Relaxed surfaces of Cr12Ge6F2Cl4O27 (C2)

Miller indices refer to the conventional cell with roughly a = 8.5 Å, b = 14.8 Å, c = 12.1 Å, beta = 90.1°. A slab's termination, or an adsorbate's site, needn't be the most stable one. Unless it was free, the lattice is the bulk crystal's, which may come from another functional.

A (001) slab (4 Cl, 12 Cr, 2 F, 6 Ge and 27 O atoms), relaxed in r2SCAN+rVV10+U:
51
Lattice="8.5517 0 0 -4.2759 7.4072 0 0 0 24.1381" pbc="T T F"
Cl -1.426 2.475 7.132
Cl 2.853 4.935 7.134
F 2.849 0 7.574
Ge -1.425 2.471 9.229
Ge 2.851 4.937 9.231
Ge 2.85 0 9.274
O 4.32 0.791 9.818
O 7.076 0.81 9.825
O 1.429 0.877 9.817
O 0.038 3.256 9.825
O 2.801 3.277 9.827
O 5.713 3.342 9.826
O -1.475 5.738 9.818
O 4.312 5.726 9.828
O 1.439 5.811 9.828
Cr 8.548 0.001 10.802
Cr 4.278 2.47 10.802
Cr 0.002 4.936 10.802
Cr 5.704 0 11.019
Cr 1.424 2.47 11.02
Cr 5.7 4.936 11.02
O 0 1.551 12.069
O 2.933 1.692 12.065
O 5.618 1.692 12.073
O 4.276 4.019 12.069
O -1.342 4.162 12.068
O 1.342 4.162 12.07
O 0 6.489 12.069
O -2.932 6.633 12.065
O 2.932 6.633 12.073
Cr 2.848 0 13.119
Cr -1.424 2.47 13.118
Cr 2.851 4.936 13.118
Cr 0.004 0.001 13.336
Cr 4.274 2.47 13.336
Cr -0.002 4.936 13.336
O 1.476 0.81 14.313
O 4.232 0.791 14.32
O 7.122 0.877 14.321
O -0.038 3.256 14.313
O 2.838 3.342 14.312
O 5.75 3.277 14.311
O 1.475 5.738 14.32
O 4.24 5.725 14.31
O -1.439 5.811 14.311
Ge 5.702 0 14.864
Ge 1.425 2.47 14.91
Ge 5.701 4.937 14.907
F 1.427 7.406 16.564
Cl 1.424 2.473 17.007
Cl 5.701 4.935 17.005
